Relaxed point defects in Y2Zr2O7 (Fd-3m)

Each is one defect in a periodic cell, named by the atoms that it adds and removes. Nearby atoms may have rearranged, and its site needn't be the most stable one. Unless it was free, the lattice is the bulk crystal's, which may come from another functional.

One interstitial Ni atom (NiO56Y16Zr16, charge -2), loosely relaxed in r2SCAN:
89
Lattice="0 10.4929 0 -10.4929 0 0 0 0 10.4929" pbc="T T T"
Y -2.521 7.905 0.005
Y -5.256 5.277 0.075
Y -10.477 10.49 0.1
O -6.502 9.229 0.842
O -6.202 1.349 1.095
O -1.279 3.955 1.105
O -3.892 9.534 1.094
O -6.86 6.626 1.237
O -9.093 1.364 1.282
O -9.145 4.347 1.318
O -3.884 6.636 1.282
O -0.895 6.583 1.328
O -9.109 8.89 1.251
O -6.526 3.949 1.543
O -1.293 9.199 1.566
O -1.36 1.311 1.714
O -3.912 3.862 1.691
Ni -2.628 2.598 2.118
Y -7.715 0.01 2.399
Y -5.245 7.997 2.41
Zr -5.272 2.512 2.596
Y -10.266 2.821 2.627
Zr -7.753 5.317 2.593
Y -2.43 5.463 2.628
Zr -10.41 7.972 2.599
Zr -2.739 10.457 2.603
O -4.593 0.656 3.367
O -8.831 6.893 3.388
O -7.055 1.903 3.582
O -3.357 8.679 3.587
O -6.203 5.957 3.751
O -9.751 9.479 3.81
O -1.349 3.894 3.916
O -6.609 9.13 3.886
O -8.821 4.195 3.996
O -1.048 6.917 4.002
O -4.607 3.343 4.34
O -1.907 0.623 4.352
O -9.661 1.682 4.564
O -3.55 6.074 4.574
Zr -7.978 2.693 5.235
Zr -2.552 7.761 5.239
Zr -0.174 0.059 5.301
Zr -5.187 5.079 5.293
Y -7.884 7.936 5.301
Y -5.339 10.395 5.343
Y -2.627 2.622 5.392
Y -0.063 5.185 5.367
O -7.067 1.162 6.257
O -6.607 3.867 6.328
O -4.085 8.672 6.257
O -1.382 9.131 6.342
O -6.23 6.509 6.446
O -9.173 6.58 6.533
O -9.238 9.521 6.474
O -3.999 1.246 6.588
O -9.233 3.679 6.625
O -1.569 6.509 6.634
O -3.92 4.216 6.744
O -1.027 1.327 6.752
O -1.33 3.918 6.765
O -6.626 9.122 6.929
Zr -7.936 0.045 7.795
Y -7.846 5.228 7.829
Zr -5.216 7.8 7.777
Y -2.563 0.036 7.905
Y -5.211 2.685 7.897
Y -0.027 7.892 7.85
Zr -0.08 2.759 8.017
Zr -2.496 5.169 8.012
O -9.139 1.387 8.74
O -3.878 6.595 8.736
O -6.464 0.942 8.944
O -4.313 9.27 8.94
O -6.545 6.945 9.11
O -8.793 9.21 9.123
O -9.35 3.968 9.217
O -6.521 3.988 9.177
O -1.295 6.391 9.227
O -1.265 9.222 9.195
O -3.747 4.029 9.344
O -1.217 1.511 9.356
O -3.846 1.399 9.473
O -9.192 6.565 9.557
Zr -5.177 0.064 10.323
Zr -2.48 2.779 10.274
Zr -0.075 5.172 10.382
Zr -7.881 7.865 10.389
Y -7.833 2.734 10.488

One interstitial Ni atom (NiO56Y16Zr16, charge -1, atomic moments summing to 1 μB), loosely relaxed in r2SCAN:
89
Lattice="0 10.4929 0 -10.4929 0 0 0 0 10.4929" pbc="T T T"
Zr -10.312 5.255 0.03
Y -0.032 10.457 0.047
Zr -2.698 2.482 0.076
Zr -7.827 7.697 0.051
O -1.306 3.916 0.854
O -6.319 9.049 1.008
O -6.471 1.419 1.203
O -1.066 6.532 1.169
O -3.841 6.726 1.217
O -9.155 9.007 1.235
O -3.943 0.847 1.32
O -9.203 1.239 1.289
O -9.002 3.976 1.266
O -9.1 6.519 1.301
O -1.45 1.324 1.351
O -6.56 6.15 1.372
O -4.147 3.776 1.523
O -1.439 9.15 1.584
Y -2.458 5.344 2.449
Zr -10.396 7.764 2.465
Zr -5.2 2.203 2.576
Y -10.453 2.579 2.569
Zr -8.065 5.275 2.638
Y -7.944 10.415 2.639
Zr -2.547 0.055 2.665
Y -5.292 7.666 2.67
Ni -5.476 4.727 2.856
O -3.63 9.045 3.693
O -3.831 1.417 3.848
O -9.244 6.522 3.802
O -1.389 6.954 3.753
O -9.574 9.139 3.821
O -1.257 0.896 3.932
O -6.514 1.401 3.888
O -8.911 3.893 3.923
O -1.386 3.881 3.894
O -3.992 6.151 3.937
O -6.598 6.139 3.979
O -6.594 9.049 3.972
O -9.122 1.247 4.292
Zr -7.739 2.611 5.111
Zr -2.676 7.7 5.202
Zr -10.439 10.369 5.216
Y -10.476 5.117 5.253
Y -7.893 7.753 5.277
Y -5.27 10.418 5.324
Y -2.451 2.452 5.369
Zr -5.258 5.275 5.443
O -1.323 9.047 5.876
O -6.54 3.884 6.282
O -3.885 3.979 6.384
O -1.42 6.475 6.443
O -6.932 1.238 6.491
O -9.143 3.377 6.526
O -9.155 6.374 6.532
O -3.923 6.521 6.477
O -3.863 9.009 6.532
O -9.163 9.382 6.535
O -3.915 1.24 6.58
O -0.924 1.17 6.59
O -6.426 6.512 6.63
O -1.287 3.85 6.91
O -6.451 9.131 6.95
Zr -2.648 5.26 7.69
Y -5.181 2.586 7.834
Y -7.89 5.087 7.838
Y -10.411 7.67 7.81
Zr -5.087 7.764 7.775
Zr -7.845 10.366 7.814
Zr -0.012 2.551 7.878
Y -2.672 10.455 7.899
O -9.217 1.166 8.791
O -3.789 6.532 8.937
O -6.559 0.885 9.125
O -1.189 6.077 9.065
O -1.184 9.118 9.054
O -1.369 1.679 9.235
O -9.539 3.843 9.161
O -3.481 3.915 9.173
O -8.525 9.031 9.18
O -3.976 1.325 9.32
O -6.517 3.879 9.252
O -9.054 6.458 9.29
O -6.365 6.973 9.27
O -4.203 9.151 9.308
Y -7.994 2.45 10.32
Y -5.075 5.346 10.328
Y -2.437 7.681 10.308
Zr -5.286 0.053 10.416

One interstitial Ni atom (NiO56Y16Zr16, charge +1, atomic moments summing to 1 μB), loosely relaxed in r2SCAN:
89
Lattice="0 10.4929 0 -10.4929 0 0 0 0 10.4929" pbc="T T T"
Zr -2.648 2.461 0.026
Zr -10.314 5.264 0.018
Zr -7.866 7.728 0.004
Y -0.009 10.428 0.029
O -1.323 3.912 0.852
O -6.296 8.984 1.002
O -6.47 1.391 1.21
O -1.049 6.536 1.173
O -3.864 6.704 1.241
O -3.97 0.784 1.348
O -9.205 1.252 1.276
O -9.03 3.987 1.277
O -9.088 6.554 1.288
O -9.131 9.035 1.267
O -1.466 1.31 1.354
O -6.55 5.898 1.369
O -4.231 3.791 1.61
O -1.416 9.141 1.584
Zr -5.132 2.148 2.509
Y -2.395 5.335 2.452
Zr -10.399 7.791 2.462
Y -10.463 2.579 2.551
Zr -8.127 5.309 2.631
Y -7.972 10.447 2.644
Zr -2.522 0.023 2.664
Ni -5.337 4.984 2.718
Y -5.272 7.749 2.652
O -3.619 8.98 3.672
O -3.836 1.387 3.847
O -9.239 6.535 3.804
O -1.394 6.973 3.765
O -1.268 0.868 3.949
O -6.505 1.647 3.881
O -8.835 3.88 3.915
O -1.348 3.871 3.89
O -3.988 5.9 3.93
O -6.532 6.01 3.911
O -9.581 9.128 3.851
O -6.586 9.097 3.965
O -9.129 1.22 4.308
Zr -7.83 2.578 5.204
Zr -2.629 7.728 5.24
Zr -10.451 10.366 5.231
Y -10.47 5.126 5.265
Y -7.923 7.814 5.303
Y -2.431 2.452 5.377
Y -5.273 10.45 5.35
Zr -5.254 5.31 5.505
O -1.331 9.052 5.997
O -6.536 3.876 6.209
O -3.9 3.989 6.407
O -1.411 6.465 6.446
O -6.943 1.215 6.501
O -9.172 3.441 6.549
O -9.151 6.406 6.527
O -3.912 6.556 6.465
O -3.893 9.036 6.509
O -9.158 9.384 6.532
O -0.907 1.184 6.589
O -3.901 1.253 6.583
O -6.429 6.53 6.622
O -1.303 3.845 6.911
O -6.478 9.125 6.958
Zr -2.64 5.266 7.69
Y -5.165 2.583 7.843
Y -7.897 5.113 7.839
Y -10.43 7.687 7.813
Zr -5.086 7.792 7.778
Zr -7.857 10.365 7.827
Zr -0.022 2.569 7.889
Y -2.655 10.428 7.879
O -9.214 1.184 8.774
O -3.795 6.536 8.92
O -6.574 0.863 9.137
O -1.199 6.076 9.071
O -1.207 9.109 9.074
O -1.362 1.656 9.229
O -9.538 3.843 9.172
O -6.514 3.871 9.213
O -3.48 3.91 9.19
O -8.632 9.046 9.196
O -3.979 1.31 9.338
O -9.064 6.459 9.279
O -6.381 6.984 9.272
O -4.208 9.141 9.288
Y -8.002 2.453 10.299
Y -5.077 5.337 10.266
Y -2.445 7.667 10.315
Zr -5.287 0.023 10.393

One interstitial Ni atom (NiO56Y16Zr16, charge +3, atomic moments summing to 1 μB), loosely relaxed in r2SCAN:
89
Lattice="0 10.4929 0 -10.4929 0 0 0 0 10.4929" pbc="T T T"
Zr -5.278 0.02 0.046
Y -0.043 0.033 0.052
Y -2.44 7.771 0.08
Zr -2.559 2.703 0.254
O -6.541 9.22 0.884
O -3.976 1.347 0.981
O -1.148 3.914 1.065
O -8.923 4.348 1.146
O -6.878 6.587 1.101
O -3.899 9.253 1.108
O -6.529 1.316 1.242
O -9.184 8.925 1.207
O -9.215 1.35 1.287
O -0.78 6.592 1.317
O -1.444 1.303 1.371
O -6.173 4.047 1.5
O -3.962 6.303 1.481
O -1.298 9.172 1.656
O -3.629 3.728 2.111
Zr -2.721 0.016 2.441
Y -5.271 8.011 2.431
Zr -5.279 2.309 2.503
Zr -7.734 5.256 2.518
Y -7.923 0.031 2.582
Zr -10.348 7.944 2.615
Y -10.486 2.505 2.697
Ni -4.827 5.029 2.698
Y -2.095 5.334 2.663
O -8.747 6.818 3.284
O -6.052 6.179 3.555
O -3.973 1.232 3.732
O -3.442 8.947 3.722
O -1.39 0.868 3.924
O -6.631 1.47 3.853
O -8.738 4.079 3.866
O -6.529 9.166 3.869
O -9.507 9.269 3.915
O -5.505 3.811 3.97
O -0.999 6.868 4.019
O -1.253 3.843 4.061
O -9.225 1.408 4.287
O -3.579 6.02 4.378
Zr -7.817 2.741 5.113
Zr -0.01 0.047 5.19
Y -5.348 0.063 5.233
Zr -2.559 7.736 5.15
Y -7.907 8.047 5.229
Y -2.547 2.435 5.312
Zr -5.291 5.283 5.404
Y -0.113 5.115 5.503
O -1.264 9.094 6.106
O -6.721 4.091 6.342
O -9.325 3.364 6.435
O -6.239 6.75 6.353
O -3.885 8.692 6.433
O -6.902 1.429 6.486
O -9.195 6.593 6.473
O -9.161 9.641 6.528
O -1.023 1.232 6.583
O -3.959 1.267 6.649
O -4.03 4.224 6.598
O -1.703 6.496 6.674
O -6.547 9.312 6.849
O -1.412 3.869 6.995
Y -2.59 10.278 7.648
Y -5.412 2.726 7.724
Zr -7.825 0.126 7.834
Y -10.383 8.01 7.759
Zr -5.255 8.018 7.802
Zr -0.085 2.565 7.899
Y -7.939 5.331 7.858
Zr -2.693 5.198 7.951
O -3.989 6.639 8.79
O -9.213 1.329 8.86
O -4.401 9.553 8.934
O -9.597 3.986 9.046
O -6.633 6.987 8.996
O -6.392 1.08 9.102
O -6.652 4.014 9.12
O -8.694 9.225 9.061
O -1.563 1.727 9.234
O -1.306 9.096 9.158
O -3.716 3.807 9.385
O -1.498 5.913 9.397
O -9.285 6.656 9.467
Y -5.376 5.412 10.255
Y -7.901 2.615 10.412
Zr -7.918 7.911 10.415
Zr -10.386 5.227 10.45

One O vacancy (O55Y16Zr16), loosely relaxed in r2SCAN:
87
Lattice="0 10.4929 0 -10.4929 0 0 0 0 10.4929" pbc="T T T"
Y -10.49 0.024 0.025
Zr -5.099 0.007 0.007
Zr -7.84 7.928 0.043
Y -2.598 7.879 0.047
Zr -2.757 2.529 0.093
O -1.332 3.916 0.918
O -6.599 9.427 1.013
O -9.092 1.309 1.311
O -1.548 1.311 1.311
O -3.932 3.768 1.317
O -9.188 4.307 1.256
O -6.866 6.554 1.308
O -3.918 6.555 1.311
O -0.982 6.557 1.309
O -3.929 9.345 1.302
O -9.185 8.802 1.365
O -6.601 3.682 1.61
O -1.329 9.199 1.705
Zr -2.758 0.093 2.527
Y -10.488 2.594 2.598
Zr -5.099 2.614 2.614
Zr -7.84 5.184 2.576
Y -2.596 5.234 2.577
Zr -0.039 7.856 2.63
Y -5.191 7.852 2.66
Y -8.016 10.376 2.737
O -9.177 6.498 3.481
O -6.594 1.603 3.693
O -3.925 1.32 3.769
O -1.328 0.915 3.913
O -8.786 3.884 3.885
O -4.234 3.918 3.917
O -1.282 3.913 3.913
O -6.563 6.102 3.925
O -3.589 9.202 3.913
O -1.302 6.903 3.958
O -9.549 9.117 3.997
O -6.571 9.119 3.992
O -9.185 1.256 4.31
O -3.957 6.581 4.287
Zr -7.838 2.577 5.184
Y -2.595 2.578 5.235
Zr -5.232 5.24 5.24
Y -0.005 5.216 5.214
Zr -2.63 7.885 5.23
Y -7.866 7.851 5.273
Y -5.193 10.459 5.255
Zr -0.04 10.484 5.257
O -6.564 3.928 6.105
O -1.3 9.155 6.212
O -9.176 3.482 6.501
O -3.957 8.828 6.535
O -6.866 1.311 6.56
O -3.918 1.312 6.557
O -0.983 1.31 6.557
O -3.956 4.282 6.578
O -9.21 6.554 6.555
O -6.181 6.557 6.555
O -1.762 6.557 6.556
O -9.174 9.626 6.612
O -1.3 3.96 6.901
O -6.567 9.184 7.006
Y -7.865 5.267 7.845
Zr -7.839 0.043 7.931
Y -2.599 0.041 7.878
Zr -0.041 2.629 7.856
Y -5.192 2.66 7.857
Zr -2.63 5.231 7.882
Zr -5.233 7.873 7.872
Y -0.004 7.896 7.895
O -9.187 1.364 8.804
O -3.959 6.533 8.827
O -9.55 3.995 9.117
O -6.572 3.992 9.122
O -1.33 1.704 9.2
O -3.585 3.914 9.199
O -1.301 6.213 9.154
O -6.568 7.01 9.182
O -8.79 9.228 9.229
O -4.235 9.196 9.196
O -1.283 9.198 9.2
O -3.929 1.302 9.346
O -6.601 1.01 9.429
O -9.176 6.612 9.628
Y -8.016 2.737 10.379
Y -5.19 5.258 10.452
Zr -0.04 5.257 10.485

One O vacancy (O55Y16Zr16, charge -2), loosely relaxed in r2SCAN:
87
Lattice="0 10.4929 0 -10.4929 0 0 0 0 10.4929" pbc="T T T"
Y -5.226 5.262 0.044
Y -2.648 7.854 0.046
Zr -5.189 0.109 0.131
Zr -2.684 2.512 0.128
Zr -10.388 5.301 0.135
Zr -7.975 7.811 0.129
O -1.33 3.951 1.001
O -6.541 9.164 1
O -6.564 1.312 1.31
O -1.309 1.312 1.309
O -3.937 3.716 1.307
O -9.182 3.928 1.315
O -6.773 6.557 1.313
O -3.938 6.558 1.314
O -1.1 6.56 1.31
O -9.182 9.18 1.31
O -3.934 9.397 1.309
O -6.541 3.952 1.634
O -1.328 9.167 1.634
Zr -2.685 0.109 2.495
Zr -5.186 2.514 2.494
Zr -7.976 5.302 2.497
Zr -10.389 7.813 2.494
Y -2.651 5.259 2.582
Y -5.224 7.854 2.585
Y -0.094 2.717 2.74
Y -7.781 10.401 2.734
O -3.933 1.315 3.713
O -9.18 6.561 3.707
O -1.364 1.038 3.932
O -6.504 1.583 3.934
O -4.32 3.887 3.906
O -6.611 6.178 3.916
O -1.257 6.94 3.918
O -3.546 9.235 3.911
O -9.181 1.313 3.981
O -8.89 3.992 3.958
O -1.351 3.982 3.982
O -9.473 9.127 3.952
O -6.523 9.139 3.98
O -3.934 6.559 4.245
Y -5.191 0.005 5.22
Zr -0.012 0.012 5.174
Zr -7.858 2.61 5.178
Y -2.674 2.618 5.224
Zr -5.257 5.229 5.182
Y -0.017 5.338 5.203
Y -7.855 7.79 5.211
Zr -2.614 7.89 5.184
O -6.579 3.928 6.068
O -1.286 9.186 6.074
O -6.987 1.306 6.554
O -3.934 1.311 6.559
O -0.872 1.32 6.55
O -9.167 3.342 6.571
O -3.93 4.319 6.555
O -9.179 6.557 6.562
O -6.152 6.553 6.56
O -1.716 6.562 6.56
O -3.937 8.797 6.56
O -9.178 9.775 6.552
O -1.278 3.94 7.048
O -6.59 9.174 7.048
Zr -7.858 0.009 7.937
Y -5.185 2.622 7.894
Zr -0.011 2.611 7.938
Zr -2.613 5.229 7.931
Y -7.856 5.321 7.913
Y -0.02 7.777 7.915
Zr -5.259 7.881 7.932
Y -2.69 10.489 7.899
O -3.934 6.558 8.878
O -9.181 1.309 9.131
O -6.52 3.974 9.141
O -1.35 9.135 9.14
O -6.506 1.038 9.179
O -1.365 1.579 9.178
O -3.542 3.88 9.203
O -9.475 3.987 9.169
O -1.256 6.173 9.201
O -6.612 6.938 9.203
O -8.891 9.123 9.161
O -4.329 9.234 9.204
O -3.937 1.31 9.41
O -9.181 6.554 9.415
Y -7.781 2.711 10.382
Y -0.09 10.401 10.38

One O vacancy (O55Y16Zr16, charge -1, atomic moments summing to 0.6 μB), relaxed in r2SCAN:
87
Lattice="0 10.4929 0 -10.4929 0 0 0 0 10.4929" pbc="T T T"
Y -5.193 5.239 0.022
Y -2.685 7.875 0.026
Zr -5.179 0.128 0.114
Zr -2.696 2.493 0.111
Zr -10.445 5.231 0.085
Zr -7.921 7.88 0.075
O -1.342 3.942 0.968
O -6.532 9.171 0.963
O -6.545 1.309 1.309
O -1.333 1.313 1.31
O -3.938 3.701 1.305
O -9.184 3.976 1.319
O -6.871 6.557 1.315
O -3.938 6.556 1.31
O -1.008 6.559 1.318
O -9.18 9.128 1.314
O -3.936 9.413 1.31
O -6.533 3.941 1.658
O -1.336 9.177 1.664
Zr -2.695 0.129 2.504
Zr -5.178 2.494 2.502
Zr -7.92 5.229 2.551
Y -2.684 5.235 2.593
Zr -10.444 7.881 2.551
Y -5.193 7.874 2.593
Y -0.101 2.727 2.719
Y -7.77 10.387 2.721
O -9.181 6.555 3.613
O -3.932 1.316 3.714
O -9.182 1.313 3.807
O -1.36 1.121 3.917
O -6.506 1.497 3.916
O -4.357 3.903 3.881
O -6.592 6.141 3.924
O -1.27 6.979 3.932
O -3.506 9.22 3.892
O -1.356 4.017 3.968
O -6.511 9.099 3.969
O -8.851 3.994 4.05
O -9.505 9.118 4.051
O -3.932 6.56 4.287
Zr -0.048 0.094 5.154
Zr -7.826 2.519 5.162
Zr -5.244 5.184 5.205
Y -0.094 5.434 5.164
Y -7.768 7.675 5.165
Zr -2.622 7.929 5.211
Y -5.223 0.046 5.256
Y -2.635 2.583 5.266
O -6.666 3.957 6.089
O -1.189 9.153 6.109
O -9.194 0.003 6.564
O -6.689 1.293 6.553
O -3.928 1.312 6.554
O -1.166 1.332 6.55
O -9.136 2.715 6.601
O -3.919 4.273 6.55
O -6.15 6.544 6.56
O -9.182 6.555 6.562
O -1.722 6.565 6.564
O -3.949 8.84 6.555
O -1.161 3.99 7.024
O -6.725 9.115 7.023
Y -2.627 0.047 7.84
Y -5.236 2.573 7.84
Zr -2.615 5.189 7.91
Zr -5.261 7.923 7.907
Zr -7.831 0.098 7.957
Zr -0.036 2.527 7.957
Y -7.785 5.419 7.959
Y -0.094 7.679 7.97
O -3.938 6.556 8.824
O -9.511 3.995 9.09
O -6.512 4.008 9.147
O -8.863 9.117 9.071
O -6.511 1.121 9.193
O -1.359 1.497 9.194
O -3.504 3.898 9.221
O -1.277 6.146 9.202
O -6.599 6.958 9.196
O -1.362 9.102 9.153
O -4.377 9.21 9.226
O -9.181 1.31 9.319
O -3.936 1.307 9.399
O -9.184 6.555 9.508
Y -7.773 2.725 10.399
Y -0.1 10.389 10.399

N in place of one O atom (NO55Y16Zr16, charge +1), loosely relaxed in r2SCAN:
88
Lattice="0 10.4929 0 -10.4929 0 0 0 0 10.4929" pbc="T T T"
Zr -0.068 5.327 0.017
Zr -7.875 7.958 0.077
O -1.4 3.962 0.941
O -6.566 9.345 1.001
O -1.512 1.035 1.249
O -9.104 4.533 1.21
O -9.037 1.383 1.28
O -3.965 6.339 1.251
O -6.978 6.549 1.303
O -3.669 9.241 1.27
O -3.919 2.643 1.422
O -1.008 6.757 1.357
O -9.371 8.836 1.393
N -4.541 1.296 1.51
O -6.475 3.797 1.568
Y -0.079 2.54 2.644
Y -5.244 7.902 2.568
Zr -2.907 0.228 2.728
Y -2.467 5.378 2.712
Y -8.035 10.325 2.744
Zr -7.686 5.097 2.768
Zr -10.484 7.812 2.915
Zr -5.298 2.716 2.999
O -9.102 6.461 3.627
O -1.41 9.18 3.561
O -6.691 1.354 3.727
O -8.991 3.81 3.787
O -3.977 4.115 3.812
O -1.447 1.207 3.913
O -1.243 3.93 3.933
O -6.435 6.374 3.884
O -3.87 6.726 3.947
O -6.598 9.118 3.941
O -3.926 9.338 3.907
O -4.013 1.453 4.053
O -9.315 1.244 4.151
O -9.354 9.055 4.167
O -1.231 6.675 4.273
O -6.497 3.887 4.425
Zr -7.912 2.48 5.035
Zr -2.716 8.084 5.032
Zr -4.994 5.405 5.126
Zr -0.212 10.428 5.101
Y -10.325 5.105 5.155
Y -7.748 7.738 5.194
Y -5.303 0.021 5.314
Y -2.62 2.654 5.326
O -1.249 8.967 6.36
O -1.043 1.355 6.497
O -8.966 3.588 6.5
O -3.542 6.551 6.45
O -3.956 9.037 6.472
O -6.787 1.531 6.567
O -4.209 4.039 6.589
O -6.323 6.304 6.559
O -9.293 6.662 6.608
O -9.262 10.352 6.594
O -3.905 1.274 6.688
O -1.282 4.115 6.892
O -6.618 9.101 6.926
Zr -10.396 2.611 7.713
Zr -5.102 7.723 7.665
Zr -2.845 5.155 7.849
Y -2.607 10.422 7.825
Zr -7.759 0.103 7.86
Y -7.994 5.462 8.009
Y -10.427 7.991 8.047
Y -5.12 2.473 8.06
O -9.034 1.502 8.851
O -1.366 6.26 8.965
O -4.083 6.429 8.977
O -1.115 1.701 9.141
O -6.631 4.007 9.051
O -9.7 4.055 9.118
O -4.245 9.051 9.095
O -6.617 7.073 9.156
O -8.778 9.274 9.164
O -6.436 0.949 9.348
O -3.534 3.845 9.265
O -3.739 1.17 9.408
O -1.272 9.206 9.355
O -9.24 6.677 9.615
Y -10.315 0.157 10.351
Zr -2.457 2.445 10.436
Y -8.036 2.857 10.415
Y -5.45 5.388 10.442
Y -2.746 7.704 10.358
Zr -5.015 10.386 10.476

N in place of one O atom (NO55Y16Zr16, charge +3), loosely relaxed in r2SCAN:
88
Lattice="0 10.4929 0 -10.4929 0 0 0 0 10.4929" pbc="T T T"
Zr -7.984 7.949 0.026
Zr -0.09 5.276 0.102
O -1.466 3.91 0.996
O -6.578 9.288 0.98
O -1.599 1.021 1.234
O -9.057 1.342 1.247
O -4.165 2.455 1.225
O -7.161 6.456 1.216
N -5.005 1.53 1.313
O -9.191 4.362 1.329
O -4.022 6.433 1.281
O -3.712 9.43 1.275
O -0.981 6.755 1.404
O -9.394 8.873 1.376
O -6.482 3.789 1.612
Y -0.038 2.637 2.591
Y -5.188 7.925 2.669
Y -8.032 10.333 2.727
Zr -2.703 0.061 2.785
Zr -7.766 5.077 2.777
Y -2.48 5.408 2.751
Zr -10.416 7.826 2.91
Zr -5.449 2.756 3.094
O -9.088 6.48 3.642
O -1.31 9.238 3.608
O -4.041 1.33 3.695
O -4.027 4.043 3.766
O -6.441 6.369 3.797
O -6.712 1.333 3.869
O -1.426 1.263 3.923
O -9.039 3.816 3.906
O -1.285 3.969 3.947
O -6.56 9.112 3.933
O -9.324 1.257 3.96
O -3.816 9.237 3.965
O -1.196 6.706 4.12
O -3.843 6.635 4.266
O -9.302 9.103 4.26
O -6.573 3.887 4.458
Zr -0.171 0.103 5.078
Zr -5.145 5.301 5.073
Zr -8.044 2.378 5.158
Y -10.404 5.137 5.233
Y -7.749 7.703 5.167
Zr -2.493 8.033 5.152
Y -2.613 2.675 5.291
Y -5.275 10.458 5.285
O -1.096 9.166 6.35
O -9.159 0.932 6.464
O -1.159 1.342 6.478
O -6.242 6.358 6.517
O -3.934 8.804 6.525
O -3.903 1.263 6.596
O -6.653 1.621 6.628
O -8.937 3.703 6.571
O -4.124 4.217 6.565
O -9.277 6.659 6.6
O -1.995 6.668 6.69
O -1.248 3.948 6.915
O -6.714 9.199 6.885
Zr -10.316 2.488 7.638
Zr -5.305 7.795 7.713
Zr -2.708 5.138 7.845
Y -2.544 10.442 7.807
Zr -7.75 0.263 7.88
Y -0.281 7.674 7.943
Y -8.106 5.389 8.017
Y -5.078 2.506 8.064
O -4.119 6.418 8.77
O -9.038 1.478 8.975
O -1.111 1.567 9.071
O -6.634 4.022 9.072
O -4.303 8.979 9.131
O -8.753 9.311 9.067
O -9.721 4.001 9.168
O -1.457 6.1 9.239
O -6.676 7.079 9.156
O -6.432 0.976 9.335
O -3.501 3.791 9.295
O -1.332 9.102 9.319
O -3.748 1.11 9.441
O -9.329 6.637 9.604
Y -10.293 0.062 10.326
Zr -2.367 2.403 10.334
Y -2.769 7.667 10.341
Y -8.063 2.854 10.443
Y -5.514 5.452 10.393
Zr -5.09 10.256 10.392

N in place of one O atom (NO55Y16Zr16, atomic moments summing to 0.6 μB), loosely relaxed in r2SCAN:
88
Lattice="0 10.4929 0 -10.4929 0 0 0 0 10.4929" pbc="T T T"
Y -2.341 7.783 0.035
Zr -5.313 0.15 0.073
Zr -2.747 2.756 0.107
O -6.476 9.163 0.951
O -1.298 3.939 1.084
O -3.84 9.617 1.184
O -9.281 1.215 1.268
O -1.767 1.301 1.251
O -9.083 4.223 1.28
O -3.742 6.619 1.26
O -0.766 6.595 1.273
O -4.106 3.714 1.446
O -6.655 6.357 1.437
O -9.023 8.646 1.392
N -6.22 1.473 1.454
O -6.886 2.758 1.733
O -1.189 9.184 1.713
Y -5.066 8.003 2.444
Zr -7.905 5.144 2.616
Y -7.898 10.419 2.587
Zr -2.566 10.482 2.597
Y -10.449 2.634 2.674
Y -2.634 5.197 2.712
Zr -10.401 7.846 2.683
Zr -5.2 2.74 2.985
O -3.858 1.286 3.603
O -8.838 6.631 3.577
O -6.46 4.359 3.841
O -3.559 9.129 3.844
O -1.247 0.991 3.88
O -9.071 3.994 3.924
O -1.305 6.791 3.885
O -6.513 9.088 3.861
O -9.466 9.222 3.925
O -1.279 3.883 3.984
O -4.145 6.541 4.093
O -9.087 1.368 4.246
O -3.937 3.9 4.202
O -6.378 1.609 4.283
Y -5.119 10.407 5.136
Zr -10.446 0.064 5.193
Zr -7.808 2.837 5.161
Zr -2.707 7.737 5.201
Y -2.531 2.516 5.258
Y -0.031 5.171 5.334
Y -7.91 8.07 5.349
Zr -5.165 5.176 5.399
O -1.186 9.034 5.767
O -6.222 6.766 6.203
O -6.651 4.08 6.446
O -9.289 3.607 6.511
O -1.556 6.585 6.526
O -3.8 8.949 6.523
O -1.013 1.222 6.574
O -4.065 1.358 6.562
O -9.176 6.613 6.624
O -9.22 9.58 6.574
O -7.32 1.573 6.759
O -6.533 9.333 6.797
O -1.419 3.936 6.902
O -4.128 4.277 6.881
Y -0.12 8.012 7.63
Zr -5.184 7.927 7.713
Y -5.523 2.6 7.835
Zr -0.082 2.605 7.805
Zr -2.662 5.404 7.812
Zr -7.885 10.488 7.896
Y -2.896 0.167 8.028
Y -7.942 5.259 7.978
O -9.378 1.193 8.819
O -3.809 6.834 8.879
O -4.662 9.486 8.971
O -9.591 3.87 9.141
O -1.154 6.292 9.123
O -6.471 6.905 9.057
O -8.737 9.022 9.146
O -1.401 9.276 9.081
O -6.699 1.002 9.245
O -1.442 1.83 9.2
O -6.557 3.972 9.327
O -3.291 4.295 9.436
O -4.058 1.527 9.547
O -8.938 6.309 9.849
Y -8.062 2.547 10.332
Y -5.077 5.436 10.349
Y -0.196 0.17 10.427
Zr -0.024 5.195 10.473
Zr -7.791 7.829 10.478
